Relaxed structures: C2/m Ni3Sn4(001) on P-4m2 InGaSb2(001) [zincblende (100)]

3 cells of Ni3Sn4(001) on 4 of InGaSb2(001), with [130] along [010]; the film is strained by +3.7% and +3.6% in the plane and −2.6% along its normal. The learned potential PET-MAD placed the film on the substrate, for up to three pairs of terminations. DFT then relaxed up to 6 Å on each side of the interface, with the rest of the substrate held and the rest of the film rigid, and the same atoms of each slab alone.

The strained slab of C2/m Ni3Sn4(001) alone (27 Ni and 36 Sn atoms), relaxed in r2SCAN+rVV10:
63
Lattice="0 8.8893 0 -8.8893 0 0 0 0 25.92" pbc="T T F"
Sn -5.191 0.983 6.596
Sn -8.155 3.946 6.596
Sn -2.228 6.91 6.596
Ni -7.764 1.373 6.657
Ni -1.838 4.336 6.657
Ni -4.801 7.299 6.657
Sn -1.51 1.7 7.039
Sn -4.474 4.663 7.039
Sn -7.437 7.626 7.039
Ni -6.181 2.957 8.019
Ni -0.255 5.92 8.019
Ni -3.218 8.883 8.019
Sn -7.916 1.221 9.064
Sn -1.99 4.184 9.064
Sn -4.952 7.147 9.064
Sn -4.36 1.815 9.541
Sn -7.322 4.779 9.541
Sn -1.396 7.742 9.541
Ni -1.686 1.524 9.704
Ni -4.649 4.487 9.704
Ni -7.612 7.45 9.704
Ni -8.776 0.355 11.313
Ni -2.85 3.319 11.313
Ni -5.813 6.282 11.313
Sn -6.063 0.107 11.424
Sn -0.136 3.071 11.424
Sn -3.1 6.034 11.424
Sn -2.513 0.7 12.036
Sn -5.476 3.663 12.036
Sn -8.44 6.626 12.036
Ni -7.185 1.968 12.962
Ni -1.258 4.931 12.962
Ni -4.221 7.894 12.962
Sn -0.004 0.277 13.888
Sn -2.967 3.24 13.888
Sn -5.93 6.204 13.888
Sn -5.342 0.871 14.494
Sn -8.305 3.834 14.494
Sn -2.379 6.797 14.494
Ni -2.632 0.624 14.61
Ni -5.595 3.587 14.61
Ni -8.558 6.55 14.61
Ni -3.809 2.401 16.2
Ni -6.772 5.364 16.2
Ni -0.846 8.327 16.2
Sn -1.139 2.105 16.369
Sn -4.102 5.068 16.369
Sn -7.065 8.031 16.369
Sn -6.444 2.728 16.855
Sn -0.518 5.691 16.855
Sn -3.481 8.654 16.855
Ni -8.193 0.976 17.906
Ni -2.266 3.939 17.906
Ni -5.23 6.902 17.906
Sn -3.96 2.248 18.893
Sn -6.923 5.211 18.893
Sn -0.997 8.174 18.893
Sn -6.207 0 19.298
Ni -6.603 2.567 19.265
Sn -0.281 2.964 19.298
Ni -0.677 5.53 19.265
Sn -3.244 5.927 19.298
Ni -3.64 8.493 19.265

The interface (16 Ga, 16 In, 27 Ni, 32 Sb and 36 Sn atoms), relaxed in r2SCAN+rVV10:
127
Lattice="0 8.8893 0 -8.8893 0 0 0 0 51.2" pbc="T T F"
In -0.002 0.01 6.719
In -4.447 4.455 6.719
Sb -4.446 1.781 6.869
Sb -0.004 2.684 6.87
Sb -0.002 6.226 6.869
Sb -4.448 7.129 6.87
Ga -6.671 2.226 8.414
Ga -2.228 2.229 8.415
Ga -6.673 6.673 8.415
Ga -2.226 6.671 8.414
Sb -6.689 0.006 9.942
Sb -2.2 0.004 9.941
Sb -6.644 4.449 9.941
Sb -2.244 4.451 9.942
In -4.445 0 11.64
In 0 0 11.64
In -4.445 4.445 11.64
In 0 4.445 11.64
Sb -4.445 2.222 13.347
Sb 0 2.222 13.347
Sb -4.445 6.667 13.347
Sb 0 6.667 13.347
Ga -6.667 2.222 14.834
Ga -2.222 2.222 14.834
Ga -6.667 6.667 14.834
Ga -2.222 6.667 14.834
Sb -6.667 0 16.32
Sb -2.222 0 16.32
Sb -6.667 4.445 16.32
Sb -2.222 4.445 16.32
In -4.445 0 18.028
In 0 0 18.028
In -4.445 4.445 18.028
In 0 4.445 18.028
Sb -4.445 2.222 19.736
Sb 0 2.222 19.736
Sb -4.445 6.667 19.736
Sb 0 6.667 19.736
Ga -6.667 2.222 21.222
Ga -2.222 2.222 21.222
Ga -6.667 6.667 21.222
Ga -2.222 6.667 21.222
Sb -6.667 0 22.709
Sb -2.222 0 22.709
Sb -6.667 4.445 22.709
Sb -2.222 4.445 22.709
In -4.445 0 24.416
In 0 0 24.416
In -4.445 4.445 24.416
In 0 4.445 24.416
Sb -4.462 2.202 26.083
Sb -8.876 2.252 26.095
Sb -4.5 6.696 26.142
Sb -0.002 6.631 26.157
Ga -2.23 2.266 27.52
Ga -6.665 2.224 27.59
Ga -2.269 6.771 27.619
Ga -6.678 6.616 27.751
Sb -2.583 4.425 29.023
Sb -6.996 0.078 29.119
Sb -1.882 0.142 29.093
Sb -6.216 4.275 29.276
In -0.023 5.178 29.904
In -4.406 8.31 30.209
Ni -2.371 0.555 31.615
Sn -8.641 0.246 31.697
Sn -2.904 3.234 31.74
Ni -5.521 3.716 31.784
Sn -5.658 6.298 31.834
Ni -8.325 6.578 31.925
Sn -2.052 6.804 32.322
Sn -5.3 1.15 32.377
Sn -8.05 3.861 32.424
Ni -0.919 2.163 33.154
Ni -3.791 5.162 33.286
Ni -6.829 8.153 33.354
Sn -2.66 0.459 34.158
Sn -5.531 3.515 34.304
Sn -8.518 6.434 34.357
Sn -7.95 1.114 34.805
Sn -1.979 4.024 34.777
Sn -4.953 7.019 34.799
Ni -5.232 0.817 34.959
Ni -8.216 3.757 34.993
Ni -2.288 6.736 34.953
Ni -6.411 2.594 36.553
Ni -0.484 5.557 36.553
Ni -3.447 8.52 36.553
Sn -3.697 2.346 36.663
Sn -6.66 5.309 36.663
Sn -0.734 8.272 36.663
Sn -0.148 2.938 37.276
Sn -3.111 5.901 37.276
Sn -6.074 8.864 37.276
Ni -1.856 1.243 38.201
Ni -4.819 4.206 38.201
Ni -7.782 7.169 38.201
Sn -6.528 2.516 39.128
Sn -0.602 5.479 39.128
Sn -3.565 8.442 39.128
Sn -0.014 0.146 39.734
Sn -2.977 3.11 39.734
Sn -5.94 6.073 39.734
Ni -0.266 2.862 39.85
Ni -3.229 5.825 39.85
Ni -6.192 8.788 39.85
Ni -7.37 1.676 41.439
Ni -1.444 4.639 41.439
Ni -4.407 7.602 41.439
Sn -4.7 1.38 41.608
Sn -7.663 4.343 41.608
Sn -1.737 7.306 41.608
Sn -1.116 2.003 42.094
Sn -4.079 4.966 42.094
Sn -7.042 7.929 42.094
Ni -2.864 0.252 43.145
Ni -5.827 3.215 43.145
Ni -8.79 6.178 43.145
Sn -7.521 1.524 44.133
Sn -1.595 4.487 44.133
Sn -4.558 7.45 44.133
Ni -1.275 1.842 44.505
Sn -3.841 2.239 44.538
Ni -4.238 4.806 44.505
Sn -6.804 5.202 44.538
Ni -7.201 7.769 44.505
Sn -0.878 8.165 44.538
